Relaxed structures from a DFT study of the Rh vacancy at the 1/2⟨110⟩ 60° dislocation in Rh (Fm-3m)

They can include metastable forms and reference structures, such as a clean host or a free molecule. Learned potentials proposed many of the starting structures, and made any amorphous part.

The defect in the dipole's cell (Rh629), relaxed in PBEsol with the first 423 atoms held:
629
Lattice="40.6923 0 -0.6684 1.2043 26.2167 0.6924 0 0 8.0214" pbc="T T T"
Rh 19.523 1.009 -0.283
Rh 39.639 9.877 -0.299
Rh 25.884 3.016 -0.175
Rh 21.156 3.115 -0.21
Rh 22.783 5.244 -0.15
Rh 38.204 7.618 -0.202
Rh 35.098 9.699 -0.171
Rh 36.579 11.949 -0.233
Rh 33.828 0.95 -0.06
Rh 30.61 3.037 -0.112
Rh 35.337 3.162 -0.056
Rh 27.461 5.187 -0.125
Rh 32.133 5.243 -0.098
Rh 36.815 5.379 -0.078
Rh 24.398 7.395 -0.107
Rh 29.011 7.377 -0.102
Rh 19.806 7.525 -0.113
Rh 33.62 7.463 -0.122
Rh 38.6 1.124 0.007
Rh 40.088 3.338 0.003
Rh 2.021 7.829 0.24
Rh 0.868 5.543 0.703
Rh 38.303 25.131 0.701
Rh 2.701 1.299 0.774
Rh 40.088 20.876 0.786
Rh 41.566 23.092 0.764
Rh 7.524 1.367 0.937
Rh 4.237 3.482 0.891
Rh 40.325 14.306 0.942
Rh 38.699 18.637 0.91
Rh 17.13 1.117 1.041
Rh 12.33 1.321 1.006
Rh 9.119 3.534 1.036
Rh 40.47 7.722 1.049
Rh 38.845 12.043 1.031
Rh 23.523 3.05 1.142
Rh 18.78 3.206 1.115
Rh 13.991 3.427 1.091
Rh 5.761 5.64 1.101
Rh 37.373 9.78 1.11
Rh 28.246 3.013 1.191
Rh 25.124 5.201 1.198
Rh 29.797 5.202 1.227
Rh 20.435 5.313 1.179
Rh 34.471 5.305 1.249
Rh 15.682 5.508 1.171
Rh 10.679 5.668 1.161
Rh 22.096 7.448 1.227
Rh 26.704 7.371 1.234
Rh 31.317 7.41 1.23
Rh 35.918 7.533 1.186
Rh 17.535 7.624 1.223
Rh 13.092 7.872 1.235
Rh 36.211 1.033 1.312
Rh 32.972 3.09 1.255
Rh 37.709 3.246 1.306
Rh 39.172 5.462 1.281
Rh 8.712 7.89 1.279
Rh 19.139 9.757 1.275
Rh 14.644 9.988 1.295
Rh 10.167 10.113 1.344
Rh 16.198 12.118 1.341
Rh 4.257 7.856 1.431
Rh 5.706 10.07 1.444
Rh 7.198 12.293 1.428
Rh 11.697 12.292 1.371
Rh 13.247 14.443 1.402
Rh 8.709 14.504 1.432
Rh 14.805 16.59 1.442
Rh 2.382 25.305 1.436
Rh 2.685 12.212 1.54
Rh 4.172 14.444 1.496
Rh 1.112 16.556 1.548
Rh 5.676 16.668 1.478
Rh 10.244 16.691 1.451
Rh 16.405 18.732 1.489
Rh 2.59 18.792 1.498
Rh 7.199 18.879 1.478
Rh 11.812 18.861 1.483
Rh 4.077 21.012 1.474
Rh 13.427 21.012 1.526
Rh 8.749 21.069 1.501
Rh 5.6 23.218 1.488
Rh 7.151 25.407 1.544
Rh 1.209 9.975 1.613
Rh 15.054 23.141 1.586
Rh 10.326 23.24 1.551
Rh 11.919 25.398 1.622
Rh 16.687 25.248 1.658
Rh 35.906 25.035 1.999
Rh 0.304 1.219 2.051
Rh 1.797 3.434 2.077
Rh 39.194 23.009 2.075
Rh 40.692 25.222 2.07
Rh 5.11 1.342 2.204
Rh 40.986 18.722 2.196
Rh 9.931 1.367 2.315
Rh 6.673 3.512 2.323
Rh 3.327 5.594 2.303
Rh 41.111 12.137 2.288
Rh 39.531 16.474 2.272
Rh 19.523 1.009 2.391
Rh 14.732 1.227 2.363
Rh 16.392 3.313 2.441
Rh 11.568 3.517 2.406
Rh 39.639 9.877 2.374
Rh 36.579 11.949 2.441
Rh 38.059 14.212 2.351
Rh 25.884 3.016 2.499
Rh 21.156 3.115 2.464
Rh 22.783 5.244 2.524
Rh 27.461 5.187 2.549
Rh 18.073 5.403 2.511
Rh 13.223 5.612 2.504
Rh 8.193 5.663 2.482
Rh 38.204 7.618 2.472
Rh 35.098 9.699 2.502
Rh 33.828 0.95 2.613
Rh 30.61 3.037 2.562
Rh 35.337 3.162 2.617
Rh 32.133 5.243 2.576
Rh 36.815 5.379 2.596
Rh 24.398 7.395 2.567
Rh 29.011 7.377 2.572
Rh 19.806 7.525 2.561
Rh 33.62 7.463 2.552
Rh 15.296 7.746 2.563
Rh 10.905 7.923 2.589
Rh 16.886 9.868 2.619
Rh 38.6 1.124 2.681
Rh 40.088 3.338 2.677
Rh 6.492 7.859 2.666
Rh 7.936 10.096 2.723
Rh 12.404 10.082 2.652
Rh 18.446 12.002 2.666
Rh 13.949 12.223 2.691
Rh 9.446 12.31 2.731
Rh 15.511 14.36 2.73
Rh 4.946 12.263 2.812
Rh 6.442 14.485 2.795
Rh 10.978 14.492 2.751
Rh 3.393 16.621 2.843
Rh 7.96 16.694 2.798
Rh 12.528 16.655 2.783
Rh 4.893 18.845 2.82
Rh 14.114 18.809 2.823
Rh 9.506 18.885 2.816
Rh 1.739 20.95 2.801
Rh 6.413 21.054 2.822
Rh 3.238 23.165 2.794
Rh 4.764 25.371 2.82
Rh 2.021 7.829 2.913
Rh 3.464 10.04 2.855
Rh 1.901 14.385 2.884
Rh 15.775 20.943 2.871
Rh 11.086 21.055 2.852
Rh 17.43 23.051 2.935
Rh 7.963 23.243 2.859
Rh 12.687 23.206 2.908
Rh 9.538 25.418 2.928
Rh 19.08 25.14 3.009
Rh 14.3 25.339 2.979
Rh 2.701 1.299 3.447
Rh 0.868 5.543 3.376
Rh 41.566 23.092 3.438
Rh 38.303 25.131 3.375
Rh 40.088 20.876 3.459
Rh 7.524 1.367 3.611
Rh 4.237 3.482 3.565
Rh 40.325 14.306 3.616
Rh 38.699 18.637 3.584
Rh 17.13 1.117 3.714
Rh 12.33 1.321 3.679
Rh 9.119 3.534 3.71
Rh 40.47 7.722 3.722
Rh 38.845 12.043 3.705
Rh 23.523 3.05 3.816
Rh 18.78 3.206 3.788
Rh 13.991 3.427 3.765
Rh 15.682 5.508 3.845
Rh 5.761 5.64 3.775
Rh 10.679 5.668 3.835
Rh 37.373 9.78 3.784
Rh 28.247 3.013 3.864
Rh 32.972 3.09 3.929
Rh 25.124 5.201 3.871
Rh 29.797 5.202 3.901
Rh 20.435 5.313 3.852
Rh 34.471 5.305 3.923
Rh 22.096 7.448 3.901
Rh 26.704 7.371 3.908
Rh 31.317 7.41 3.904
Rh 35.918 7.533 3.86
Rh 17.535 7.624 3.897
Rh 13.092 7.872 3.909
Rh 19.139 9.757 3.949
Rh 36.211 1.033 3.985
Rh 37.709 3.246 3.98
Rh 39.172 5.462 3.955
Rh 8.712 7.89 3.953
Rh 14.644 9.988 3.969
Rh 10.167 10.113 4.018
Rh 16.198 12.118 4.015
Rh 11.697 12.292 4.044
Rh 4.257 7.856 4.105
Rh 5.706 10.07 4.117
Rh 7.198 12.293 4.102
Rh 13.247 14.443 4.076
Rh 8.709 14.504 4.106
Rh 14.805 16.59 4.116
Rh 10.244 16.691 4.125
Rh 4.077 21.012 4.148
Rh 2.382 25.305 4.11
Rh 2.685 12.212 4.213
Rh 4.172 14.444 4.17
Rh 1.112 16.556 4.222
Rh 5.676 16.668 4.152
Rh 16.405 18.732 4.162
Rh 2.59 18.792 4.172
Rh 7.199 18.879 4.152
Rh 11.812 18.861 4.156
Rh 13.427 21.012 4.2
Rh 8.749 21.069 4.175
Rh 5.6 23.218 4.161
Rh 10.326 23.24 4.225
Rh 7.151 25.407 4.217
Rh 1.209 9.975 4.286
Rh 15.054 23.141 4.26
Rh 16.687 25.248 4.332
Rh 11.919 25.398 4.295
Rh 0.304 1.219 4.725
Rh 39.194 23.009 4.749
Rh 35.906 25.035 4.672
Rh 40.692 25.222 4.744
Rh 1.797 3.434 4.751
Rh 5.11 1.342 4.877
Rh 39.531 16.474 4.946
Rh 40.986 18.722 4.87
Rh 14.732 1.227 5.036
Rh 9.931 1.367 4.989
Rh 6.672 3.512 4.996
Rh 3.327 5.594 4.977
Rh 39.639 9.877 5.048
Rh 41.111 12.137 4.962
Rh 38.059 14.212 5.025
Rh 19.523 1.009 5.065
Rh 21.156 3.115 5.138
Rh 16.392 3.313 5.115
Rh 11.568 3.517 5.079
Rh 38.204 7.618 5.146
Rh 36.579 11.949 5.114
Rh 25.884 3.016 5.173
Rh 30.61 3.037 5.236
Rh 22.783 5.244 5.198
Rh 27.461 5.187 5.223
Rh 32.133 5.243 5.25
Rh 18.073 5.403 5.184
Rh 13.223 5.612 5.177
Rh 8.193 5.663 5.156
Rh 24.398 7.395 5.241
Rh 29.011 7.377 5.246
Rh 19.806 7.525 5.234
Rh 33.62 7.463 5.226
Rh 15.296 7.746 5.237
Rh 35.098 9.699 5.176
Rh 33.828 0.95 5.287
Rh 35.337 3.162 5.291
Rh 40.088 3.338 5.35
Rh 36.815 5.379 5.27
Rh 6.492 7.859 5.34
Rh 10.905 7.923 5.263
Rh 16.886 9.868 5.293
Rh 12.404 10.082 5.325
Rh 18.446 12.002 5.34
Rh 38.6 1.124 5.354
Rh 7.936 10.096 5.397
Rh 13.949 12.223 5.365
Rh 9.446 12.31 5.404
Rh 15.511 14.36 5.403
Rh 10.978 14.492 5.425
Rh 3.464 10.04 5.529
Rh 4.946 12.263 5.486
Rh 6.442 14.485 5.469
Rh 3.393 16.621 5.517
Rh 7.96 16.694 5.472
Rh 12.528 16.655 5.456
Rh 4.893 18.845 5.494
Rh 14.114 18.809 5.497
Rh 9.506 18.885 5.49
Rh 1.739 20.95 5.475
Rh 15.775 20.943 5.544
Rh 6.413 21.054 5.496
Rh 11.086 21.055 5.526
Rh 3.238 23.165 5.468
Rh 7.963 23.243 5.533
Rh 4.764 25.371 5.494
Rh 2.021 7.829 5.587
Rh 1.901 14.385 5.557
Rh 17.43 23.051 5.608
Rh 12.687 23.206 5.582
Rh 9.538 25.418 5.602
Rh 19.08 25.14 5.682
Rh 14.3 25.339 5.653
Rh 0.868 5.543 6.05
Rh 38.303 25.131 6.049
Rh 2.701 1.299 6.121
Rh 40.088 20.876 6.133
Rh 41.566 23.092 6.112
Rh 4.237 3.482 6.239
Rh 7.524 1.367 6.284
Rh 40.325 14.306 6.29
Rh 38.699 18.637 6.258
Rh 17.13 1.117 6.388
Rh 12.33 1.321 6.353
Rh 13.991 3.427 6.438
Rh 9.119 3.534 6.383
Rh 5.761 5.64 6.449
Rh 40.47 7.722 6.396
Rh 38.845 12.043 6.378
Rh 23.523 3.05 6.489
Rh 28.247 3.013 6.538
Rh 18.78 3.206 6.462
Rh 25.124 5.201 6.545
Rh 20.435 5.313 6.526
Rh 15.682 5.508 6.518
Rh 10.679 5.668 6.509
Rh 35.918 7.533 6.533
Rh 37.373 9.78 6.457
Rh 32.972 3.09 6.603
Rh 29.797 5.202 6.575
Rh 34.471 5.305 6.596
Rh 39.172 5.462 6.629
Rh 22.096 7.448 6.574
Rh 26.704 7.371 6.581
Rh 31.317 7.41 6.577
Rh 17.535 7.624 6.571
Rh 8.712 7.89 6.627
Rh 13.092 7.872 6.583
Rh 19.139 9.757 6.622
Rh 14.644 9.988 6.643
Rh 36.211 1.033 6.659
Rh 37.709 3.246 6.654
Rh 10.167 10.113 6.691
Rh 16.198 12.118 6.689
Rh 11.697 12.292 6.718
Rh 4.257 7.856 6.778
Rh 5.706 10.071 6.791
Rh 7.198 12.293 6.775
Rh 4.172 14.444 6.843
Rh 13.247 14.443 6.75
Rh 8.709 14.504 6.78
Rh 14.805 16.59 6.79
Rh 5.676 16.668 6.826
Rh 10.244 16.691 6.799
Rh 16.405 18.732 6.836
Rh 2.59 18.792 6.846
Rh 7.199 18.879 6.826
Rh 11.812 18.861 6.83
Rh 4.077 21.012 6.821
Rh 8.749 21.069 6.848
Rh 5.6 23.218 6.835
Rh 2.382 25.305 6.784
Rh 2.685 12.212 6.887
Rh 1.112 16.556 6.895
Rh 13.427 21.012 6.874
Rh 15.054 23.141 6.934
Rh 10.326 23.24 6.898
Rh 7.151 25.407 6.891
Rh 1.209 9.975 6.96
Rh 16.687 25.248 7.006
Rh 11.919 25.398 6.969
Rh 35.906 25.035 7.346
Rh 0.304 1.219 7.398
Rh 1.797 3.434 7.424
Rh 39.194 23.009 7.422
Rh 40.692 25.222 7.417
Rh 40.986 18.722 7.544
Rh 5.11 1.342 7.551
Rh 41.111 12.137 7.635
Rh 39.531 16.474 7.62
Rh 14.732 1.227 7.71
Rh 9.931 1.367 7.662
Rh 6.672 3.512 7.67
Rh 3.327 5.594 7.651
Rh 38.059 14.212 7.698
Rh 16.392 3.313 7.788
Rh 11.568 3.517 7.753
Rh 8.193 5.663 7.829
Rh 18.073 5.403 7.858
Rh 13.223 5.612 7.851
Rh 15.296 7.746 7.911
Rh 10.905 7.924 7.936
Rh 6.492 7.859 8.014
Rh 16.886 9.868 7.967
Rh 12.404 10.082 7.999
Rh 18.446 12.002 8.014
Rh 13.949 12.223 8.038
Rh 7.936 10.096 8.07
Rh 9.446 12.31 8.078
Rh 15.511 14.36 8.078
Rh 6.442 14.485 8.143
Rh 10.978 14.492 8.1
Rh 7.96 16.694 8.146
Rh 12.528 16.655 8.131
Rh 1.739 20.95 8.149
Rh 3.238 23.165 8.142
Rh 3.464 10.04 8.202
Rh 4.946 12.263 8.16
Rh 1.901 14.385 8.232
Rh 3.393 16.621 8.191
Rh 4.893 18.845 8.168
Rh 14.114 18.809 8.171
Rh 9.506 18.885 8.164
Rh 15.775 20.943 8.219
Rh 6.413 21.054 8.171
Rh 11.086 21.055 8.2
Rh 7.963 23.243 8.207
Rh 4.764 25.371 8.168
Rh 17.43 23.051 8.283
Rh 12.687 23.206 8.256
Rh 14.3 25.339 8.327
Rh 9.538 25.418 8.276
Rh 19.08 25.14 8.357
Rh 29.051 0.841 -0.168
Rh 24.291 0.855 -0.243
Rh 33.526 14.044 -0.167
Rh 25.965 9.561 -0.076
Rh 30.536 9.584 -0.104
Rh 21.406 9.67 -0.066
Rh 27.503 11.746 -0.057
Rh 32.039 11.811 -0.122
Rh 29.015 13.958 -0.055
Rh 22.968 11.825 -0.026
Rh 24.522 13.964 0.006
Rh 26.076 16.114 0.031
Rh 23.195 18.408 0.139
Rh 25.464 20.574 0.226
Rh 30.428 20.596 0.278
Rh 27.062 22.682 0.344
Rh 22.21 22.84 0.285
Rh 23.876 24.937 0.373
Rh 28.667 24.872 0.441
Rh 31.959 22.761 0.489
Rh 33.502 24.951 0.605
Rh 35.342 20.712 0.685
Rh 36.813 22.917 0.707
Rh 37.261 16.379 1.006
Rh 26.67 0.832 1.123
Rh 21.91 0.919 1.072
Rh 35.792 14.12 1.092
Rh 34.175 18.428 1.129
Rh 31.44 0.879 1.229
Rh 32.818 9.635 1.205
Rh 34.31 11.872 1.165
Rh 31.265 13.993 1.233
Rh 32.738 16.216 1.187
Rh 23.682 9.603 1.266
Rh 28.251 9.558 1.25
Rh 25.232 11.757 1.299
Rh 29.771 11.765 1.251
Rh 20.702 11.903 1.319
Rh 26.771 13.93 1.318
Rh 28.257 16.178 1.3
Rh 29.624 18.391 1.324
Rh 22.271 14.046 1.36
Rh 17.77 14.26 1.384
Rh 23.836 16.185 1.396
Rh 19.342 16.398 1.432
Rh 25.431 18.31 1.42
Rh 20.956 18.524 1.484
Rh 22.94 20.654 1.549
Rh 18.132 20.852 1.54
Rh 27.981 20.548 1.56
Rh 24.624 22.737 1.648
Rh 19.814 22.946 1.609
Rh 29.511 22.724 1.724
Rh 26.273 24.877 1.741
Rh 21.474 25.034 1.688
Rh 32.879 20.663 1.759
Rh 31.085 24.9 1.846
Rh 34.409 22.821 1.98
Rh 37.727 20.792 2.105
Rh 36.422 18.534 2.33
Rh 24.292 0.852 2.432
Rh 34.996 16.283 2.432
Rh 29.053 0.842 2.506
Rh 33.526 14.045 2.506
Rh 25.966 9.561 2.598
Rh 30.535 9.588 2.572
Rh 21.406 9.67 2.607
Rh 27.502 11.74 2.615
Rh 22.964 11.816 2.648
Rh 32.039 11.813 2.551
Rh 29.015 13.963 2.612
Rh 30.491 16.193 2.595
Rh 31.917 18.398 2.585
Rh 24.52 13.963 2.679
Rh 20.021 14.148 2.71
Rh 26.063 16.129 2.703
Rh 21.591 16.282 2.754
Rh 17.083 16.503 2.776
Rh 27.517 18.343 2.779
Rh 23.19 18.396 2.786
Rh 18.705 18.637 2.828
Rh 25.479 20.568 2.893
Rh 30.423 20.608 2.947
Rh 20.509 20.752 2.882
Rh 27.073 22.692 3.02
Rh 22.21 22.837 2.96
Rh 23.874 24.938 3.047
Rh 28.674 24.875 3.114
Rh 31.96 22.766 3.162
Rh 33.503 24.952 3.279
Rh 35.333 20.708 3.359
Rh 36.809 22.915 3.381
Rh 21.91 0.918 3.746
Rh 37.259 16.38 3.68
Rh 26.67 0.831 3.797
Rh 34.31 11.872 3.838
Rh 35.792 14.12 3.765
Rh 34.15 18.431 3.804
Rh 31.442 0.88 3.904
Rh 23.682 9.601 3.94
Rh 28.252 9.558 3.924
Rh 32.818 9.636 3.879
Rh 29.766 11.784 3.924
Rh 31.266 13.998 3.906
Rh 32.737 16.218 3.859
Rh 25.233 11.76 3.972
Rh 20.701 11.901 3.994
Rh 26.772 13.929 3.992
Rh 22.269 14.043 4.034
Rh 28.287 16.141 3.993
Rh 29.725 18.39 4.044
Rh 17.771 14.26 4.058
Rh 23.825 16.179 4.075
Rh 19.346 16.401 4.106
Rh 25.34 18.31 4.137
Rh 20.993 18.528 4.162
Rh 22.952 20.647 4.219
Rh 18.132 20.852 4.214
Rh 27.996 20.57 4.267
Rh 24.624 22.736 4.318
Rh 19.813 22.946 4.283
Rh 32.866 20.662 4.431
Rh 29.523 22.728 4.402
Rh 26.276 24.869 4.417
Rh 21.473 25.034 4.361
Rh 31.09 24.904 4.522
Rh 34.405 22.818 4.655
Rh 37.728 20.792 4.777
Rh 36.419 18.537 5
Rh 24.292 0.853 5.105
Rh 34.995 16.284 5.104
Rh 29.053 0.841 5.18
Rh 30.534 9.589 5.242
Rh 32.039 11.814 5.224
Rh 33.525 14.045 5.18
Rh 25.965 9.561 5.272
Rh 21.406 9.67 5.282
Rh 27.503 11.74 5.29
Rh 22.964 11.816 5.32
Rh 29.017 13.955 5.294
Rh 30.5 16.189 5.277
Rh 31.935 18.4 5.299
Rh 24.52 13.963 5.354
Rh 20.021 14.149 5.384
Rh 26.064 16.132 5.387
Rh 21.592 16.285 5.434
Rh 17.083 16.503 5.448
Rh 27.53 18.312 5.417
Rh 23.2 18.407 5.522
Rh 18.703 18.637 5.498
Rh 25.46 20.571 5.566
Rh 30.403 20.595 5.625
Rh 20.514 20.753 5.553
Rh 22.211 22.839 5.631
Rh 27.081 22.682 5.698
Rh 23.875 24.938 5.719
Rh 31.948 22.758 5.837
Rh 28.672 24.869 5.79
Rh 35.341 20.712 6.034
Rh 33.499 24.949 5.954
Rh 36.812 22.917 6.055
Rh 21.91 0.918 6.419
Rh 35.792 14.12 6.439
Rh 37.259 16.38 6.352
Rh 26.67 0.831 6.47
Rh 34.31 11.872 6.511
Rh 32.741 16.215 6.537
Rh 34.178 18.428 6.48
Rh 31.436 0.875 6.577
Rh 23.681 9.602 6.615
Rh 28.251 9.558 6.598
Rh 32.818 9.635 6.552
Rh 25.234 11.758 6.644
Rh 29.771 11.766 6.6
Rh 31.265 13.992 6.583
Rh 20.703 11.905 6.669
Rh 26.771 13.931 6.665
Rh 22.271 14.048 6.707
Rh 17.77 14.26 6.732
Rh 28.273 16.164 6.683
Rh 23.838 16.188 6.753
Rh 19.342 16.399 6.78
Rh 29.651 18.399 6.77
Rh 20.956 18.524 6.835
Rh 25.466 18.324 6.866
Rh 22.943 20.657 6.896
Rh 18.133 20.852 6.887
Rh 27.899 20.473 6.979
Rh 24.624 22.741 6.991
Rh 19.813 22.946 6.956
Rh 21.474 25.034 7.034
Rh 32.873 20.659 7.104
Rh 29.487 22.701 7.073
Rh 26.273 24.877 7.089
Rh 31.076 24.891 7.195
Rh 34.407 22.819 7.328
Rh 37.73 20.792 7.452
Rh 36.426 18.535 7.677
Rh 34.998 16.282 7.78
Rh 30.489 16.19 7.949
Rh 31.932 18.396 7.956
Rh 20.022 14.15 8.058
Rh 21.595 16.287 8.104
Rh 17.08 16.502 8.123
Rh 18.695 18.636 8.174
Rh 20.512 20.755 8.228
